Relaxed structures: amorphous Fe60Co30P10

A learned potential made each cell by melting and quenching, and DFT then relaxed it at 0 K.

A cell of the glass, with its volume free (30 Co, 60 Fe and 10 P atoms), relaxed in r2SCAN:
100
Lattice="10.5319 0 0 0 10.5319 0 0 0 10.5319" pbc="T T T"
Fe 8.134 4.438 0.221
Fe 3.332 9.974 0.178
Fe 1.993 7.762 0.448
P 10.429 6.404 0.504
Fe 6.342 6.564 0.471
Fe 6.922 2.204 0.635
Fe 3.955 5.593 0.638
Co 2.742 1.598 0.737
Fe 5.668 9.535 0.738
Fe 9.304 0.104 0.921
Fe 7.883 8.539 1.205
Fe 10.357 4.194 1.277
Co 0.534 1.867 1.37
Fe 4.466 3.218 1.379
Co 1.172 10.078 1.595
Co 2.225 3.706 1.72
Fe 6.391 4.492 1.889
Fe 8.473 6.047 1.927
Fe 4.038 7.728 1.9
Fe 10.213 8.162 2.044
P 7.164 0.318 2.11
Fe 4.957 0.966 2.14
Fe 8.856 2.159 2.22
Fe 1.79 5.983 2.209
Fe 3.314 9.869 2.6
P 5.796 6.571 2.801
Co 1.695 8.281 3.169
Fe 5.936 8.947 3.221
Fe 2.418 1.632 3.292
Co 6.668 2.435 3.288
Fe 3.882 5.391 3.33
Co 0.157 0.555 3.401
Fe 0.358 3.226 3.41
Co 8.604 4.156 3.439
P 8.479 7.643 3.436
Fe 8.758 9.911 3.395
Co 10.409 5.943 3.63
Fe 4.362 2.973 3.718
Fe 6.412 4.731 4.249
Fe 4.512 0.412 4.45
P 1.976 6.585 4.478
Co 10.303 8.319 4.647
Fe 7.039 0.456 4.694
Fe 9.075 1.882 4.682
Fe 3.63 8.325 4.701
Co 1.874 10.215 4.835
Fe 2.135 4.172 4.854
Fe 8.348 6.064 5.145
Fe 5.72 6.851 5.176
Co 7.716 8.546 5.231
Co 0.853 1.897 5.328
Co 10.146 4.162 5.448
P 4.519 4.527 5.411
P 5.618 9.177 5.606
Co 5.674 2.601 5.724
Co 3.304 1.799 5.848
Fe 7.884 3.586 5.853
Fe 9.672 10.31 5.899
Fe 0.425 6.22 6.074
Fe 3.309 6.212 6.256
Fe 1.504 8.398 6.467
Fe 3.431 10.036 6.617
Co 9.343 7.739 6.819
Co 5.561 0.511 6.852
Fe 7.782 1.465 6.893
Co 6.185 4.8 6.936
Co 7.068 7.077 7.203
Fe 1.187 0.49 7.298
P 1.858 2.706 7.268
Fe 9.975 2.762 7.339
Co 3.724 3.922 7.325
Fe 7.489 9.599 7.331
Fe 9.018 5.323 7.429
Fe 4.532 7.972 7.384
Fe 1.223 4.758 7.757
Co 10.38 9.228 8.074
Fe 5.524 2.436 8.203
Co 9.446 0.796 8.51
Fe 3.164 1.216 8.606
Co 7.83 3.166 8.611
Co 2.768 6.421 8.628
Co 4.992 5.975 8.664
Fe 0.445 6.891 8.663
Fe 2.388 9.001 8.664
Fe 4.905 10.028 8.837
P 7.138 5.474 8.882
Fe 6.53 8.223 9.243
Fe 7.117 0.679 9.267
Co 10.002 4.59 9.383
P 8.479 9.374 9.497
Fe 1.129 2.741 9.629
Fe 3.443 3.624 9.628
Fe 8.639 6.971 9.639
Fe 1.004 0.27 9.888
Co 5.773 4.054 10.029
Fe 4.255 7.82 9.969
Co 9.352 2.319 10.243
Co 4.903 1.448 10.262
Fe 1.682 5.181 10.319
Fe 10.404 8.698 10.307

A cell of the glass, with its volume free (30 Co, 60 Fe and 10 P atoms), relaxed in r2SCAN:
100
Lattice="10.5342 0 0 0 10.5342 0 0 0 10.5342" pbc="T T T"
Fe 0.469 6.84 0.037
Co 1.563 4.654 0.142
P 0.541 2.772 0.34
Fe 4.282 10.516 0.253
Co 4.771 8.043 0.361
Fe 3.934 4.626 0.464
P 5.935 6.111 0.709
Fe 8.57 6.424 0.746
Fe 5.618 2.736 0.837
Fe 8.45 8.771 0.785
Fe 2.833 2.239 0.948
Co 0.403 9.522 0.897
Fe 8.927 2.416 1.321
Fe 7.048 0.742 1.379
Co 7.649 4.355 1.414
P 2.319 0.022 1.486
Co 2.482 8.35 1.633
Co 10.26 4.94 1.822
P 9.26 0.069 1.856
Co 2.062 5.988 1.968
Fe 0.501 1.399 2.116
Fe 5.818 9.222 2.158
Fe 10.482 7.542 2.29
Fe 4.733 0.906 2.414
Co 5.38 4.921 2.474
Co 1.701 3.615 2.574
Fe 6.977 7.046 2.623
Fe 4.358 7.163 2.706
Co 4.086 3.128 2.891
Fe 6.716 2.476 3.13
Co 2.623 1.307 3.332
Fe 8.375 9.012 3.392
Co 1.008 9.791 3.42
P 7.216 4.673 3.548
Fe 9.494 3.368 3.583
Fe 8.96 6.061 3.566
Fe 3.522 9.464 3.741
Co 8.799 1.024 3.781
Fe 1.927 7.415 3.774
Co 3.361 5.259 3.918
Co 6.456 0.154 3.957
Fe 0.703 5.297 4.014
Co 0.636 1.893 4.444
Fe 5.849 8.549 4.529
Co 10.24 7.803 4.644
Fe 5.823 6.085 4.773
Fe 4.616 1.316 4.93
Fe 2.662 3.184 4.92
Fe 5.393 3.681 4.928
Fe 3.813 7.293 5.241
Co 7.836 7.328 5.227
P 7.122 1.737 5.427
Fe 10.454 10.339 5.434
Fe 2.311 0.485 5.516
Fe 7.992 4.203 5.515
Co 1.77 8.579 5.745
Fe 7.978 9.787 5.843
Co 0.128 3.912 5.891
Co 9.337 1.956 6.003
Fe 1.677 6.141 6.101
Fe 9.591 5.941 6.349
Fe 4.004 9.557 6.282
Fe 4.253 5.194 6.589
Co 5.881 0.242 6.76
Fe 5.667 7.765 6.864
Fe 9.866 8.401 6.892
Fe 3.887 2.306 7.043
P 2.159 3.936 6.976
Fe 1.092 1.802 7.081
Co 6.2 3.064 7.142
Fe 6.735 5.531 7.207
P 7.869 7.574 7.399
Co 1.394 9.772 7.643
Co 7.84 1.475 7.701
Co 3.265 7.639 7.67
Fe 9.806 0.203 7.759
Fe 8.625 3.929 7.814
Co 3.306 0.353 8.246
Fe 0.998 7.215 8.182
Fe 0.42 4.721 8.274
Fe 7.583 9.621 8.34
Fe 2.775 5.359 8.609
Fe 4.881 9.136 8.704
Co 4.955 3.945 8.831
Fe 9.132 6.346 8.807
Co 9.958 2.307 8.933
Fe 4.937 6.359 8.951
Fe 5.955 0.925 9.104
Fe 2.16 2.904 9.063
Fe 10.092 8.881 9.358
P 4.109 2.046 9.628
Fe 7.031 4.935 9.591
Fe 6.957 7.511 9.568
Fe 1.08 0.672 9.693
Fe 7.555 2.641 9.773
Fe 2.28 8.981 9.796
Fe 8.742 0.459 10.007
Fe 9.475 4.393 10.189
Co 2.874 6.804 10.355
P 6.471 9.616 10.406

A cell of the glass, with its volume free (30 Co, 60 Fe and 10 P atoms), relaxed in r2SCAN:
100
Lattice="10.5341 0 0 0 10.5341 0 0 0 10.5341" pbc="T T T"
Fe 6.967 2.244 0.046
Fe 10.464 6.042 0
Co 4.424 7.88 0.043
Fe 1.823 1.558 0.134
Fe 9.843 2.563 0.062
Co 8.13 4.369 0.391
Co 1.145 4.137 0.61
P 8.568 0.52 0.674
Co 4.446 1.539 0.803
Fe 5.337 3.922 0.837
Fe 2.927 5.926 0.77
Co 6.113 6.123 0.85
P 1.337 9.867 0.806
Fe 10.097 8.427 1.046
Fe 6.564 8.369 1.199
Fe 8.542 6.621 1.539
Fe 4.478 9.682 1.603
Fe 6.549 0.307 1.701
Co 10.444 0.59 1.786
P 3.187 3.656 1.816
Co 2.484 8.331 1.822
Co 2.598 0.51 2.166
Co 8.512 2.263 2.178
Fe 9.887 4.519 2.172
Fe 0.857 6.607 2.193
Fe 4.502 7.242 2.445
Fe 0.966 2.59 2.469
Co 7.261 4.538 2.532
Co 6.026 2.489 2.597
Fe 8.419 9.451 2.585
Fe 4.982 4.781 3.107
Co 2.669 5.389 3.306
Fe 0.669 9.295 3.283
Fe 6.927 6.907 3.419
Fe 4.683 0.716 3.496
Fe 9.538 7.497 3.543
Fe 5.911 9.045 3.606
Fe 3.239 2.651 3.822
Fe 7.198 0.722 3.941
Fe 3.322 9.31 3.926
Fe 9.569 0.87 3.966
P 8.708 5.039 4.073
Co 1.523 0.917 4.194
Co 1.88 7.469 4.286
Co 7.814 3.002 4.459
Fe 10.301 3.118 4.645
Co 4.562 6.76 4.712
Fe 0.231 5.65 4.77
Fe 5.608 2.314 5.037
P 1.889 4.154 4.971
Fe 6.509 5.183 5.148
Fe 8.285 9.239 5.198
Fe 4.131 4.415 5.447
Co 8.459 6.632 5.542
Co 10.437 7.975 5.664
Fe 5.89 10.257 5.688
Fe 1.481 9.714 5.777
Fe 3.671 0.519 6.012
P 0.065 1.024 5.977
Fe 6.388 7.801 6.1
Fe 3.663 8.329 6.109
Fe 8.13 1.322 6.245
Fe 2.043 2.306 6.339
Fe 2.285 6.216 6.334
Fe 8.849 4.168 6.399
Co 6.372 3.61 6.802
P 4.328 2.547 6.897
Co 0.772 4.259 6.92
Fe 4.948 6.106 7.114
Fe 10.146 6.162 7.416
Fe 9.714 9.943 7.429
Co 7.395 5.761 7.484
Co 8.565 7.885 7.52
Fe 6.06 1.255 7.733
Fe 1.103 8.07 7.682
Fe 7.254 9.707 7.66
Fe 9.893 2.191 7.786
Fe 3.293 4.274 7.792
P 2.777 9.586 7.785
Fe 1.321 0.676 7.999
Fe 4.939 9.389 7.965
Co 7.859 3.225 8.537
Co 3.375 7.362 8.518
Co 3.533 1.358 8.679
Fe 1.306 3.009 8.852
Co 6.222 7.612 8.913
Co 8.226 0.876 8.969
Co 9.88 4.396 8.993
Fe 1.759 5.581 8.971
Co 5.282 3.044 9.051
P 10.001 8.079 9.245
P 6.559 4.89 9.365
Co 4.476 5.575 9.542
Fe 8.275 6.531 9.645
Fe 10.359 10.526 9.737
Fe 5.803 10.429 9.945
Fe 8.032 9.071 9.982
Fe 3.19 9.929 10.038
Fe 3.244 3.518 10.093
Fe 1.64 7.855 10.155

A cell of the glass, with its volume free (30 Co, 60 Fe and 10 P atoms), relaxed in r2SCAN:
100
Lattice="10.5255 0 0 0 10.5255 0 0 0 10.5255" pbc="T T T"
Fe 0.026 0.958 0.044
Fe 2.483 2.064 0.149
Co 5.068 6.115 0.203
Co 9.561 7.007 0.216
Fe 1.58 7.29 0.221
Fe 7.896 1.185 0.324
Fe 2.402 4.656 0.308
Fe 8.6 9.426 0.405
Co 3.865 0.069 0.6
Co 9.373 3.064 0.846
Fe 6.173 9.883 0.792
Fe 5.412 1.869 0.879
Fe 7.328 7.555 1.232
Fe 0.313 9.192 1.227
Fe 0.251 5.179 1.407
P 4.916 8.045 1.519
Fe 5.771 4.268 1.578
Co 3.655 3.305 1.832
Fe 8.209 5.19 1.78
Fe 3.331 6.24 1.825
Fe 1.002 2.729 1.862
Fe 2.664 8.86 1.935
Co 1.852 0.572 2.064
Co 7.516 2.781 2.186
Fe 9.583 0.909 2.284
P 9.75 7.236 2.363
Co 7.108 0.516 2.6
Fe 5.879 6.326 2.685
Fe 8.61 9.194 2.828
Fe 4.472 0.178 2.968
Fe 1.903 4.554 3.129
Fe 1.339 7.13 3.133
Co 6.087 8.811 3.223
Fe 9.628 3.397 3.287
Co 5.449 2.44 3.425
Co 7.909 6.99 3.647
Fe 0.747 9.519 3.624
Fe 2.857 2.278 3.77
Fe 3.949 7.691 3.766
Co 7.147 4.47 3.911
Fe 4.529 4.805 3.863
Co 9.812 5.584 3.974
Fe 0.602 1.396 4.175
Co 8.087 1.988 4.345
Co 2.657 10.364 4.596
Co 9.215 0.008 4.705
P 2.574 6.001 4.664
Co 6.314 0.438 4.837
Fe 9.957 7.989 4.853
Fe 0.804 3.707 5.099
Fe 6.038 6.905 5.11
Fe 7.509 8.992 5.06
P 4.266 1.344 5.342
Fe 4.718 9.205 5.399
Fe 6.18 2.882 5.618
Fe 3.183 3.912 5.664
Fe 2.138 8.149 5.687
Fe 8.757 3.544 5.968
P 7.055 5.077 6.122
P 10.249 5.53 6.154
Co 4.042 6.506 6.213
Co 8.309 6.941 6.199
Fe 2.06 1.828 6.307
Fe 0.723 9.981 6.301
Fe 10.068 1.589 6.369
Fe 7.736 1.08 6.798
Co 8.992 9.353 6.928
Fe 1.923 5.682 6.97
Fe 5.453 0.342 7.097
Fe 10.504 7.483 7.211
Fe 6.619 8.632 7.2
Fe 3.028 10.163 7.247
Co 4.531 2.572 7.263
Fe 0.334 3.66 7.511
P 4.408 4.722 7.487
Co 4.352 8.254 7.694
Co 6.718 3.663 7.888
Co 8.756 5.152 7.863
Fe 6.132 6.22 7.88
Fe 1.989 8.092 8.336
P 9.713 0.356 8.358
Co 1.19 1.402 8.468
Fe 2.546 3.618 8.469
Co 8.96 2.439 8.716
Fe 8.373 7.535 8.721
Fe 3.695 1.267 8.937
Fe 7.516 10.138 8.889
Co 6.231 1.659 9.019
Fe 0.703 5.802 9.081
Fe 3.387 6.116 9.052
P 5.118 9.999 9.15
Co 10.389 8.88 9.26
Fe 6.148 7.993 9.628
Fe 4.735 3.785 9.722
Fe 0.576 3.379 9.913
P 9.291 4.867 9.978
Co 7.249 5.738 10
Co 1.856 10.004 9.997
Fe 3.706 8.345 10.155
Fe 7.261 3.464 10.271
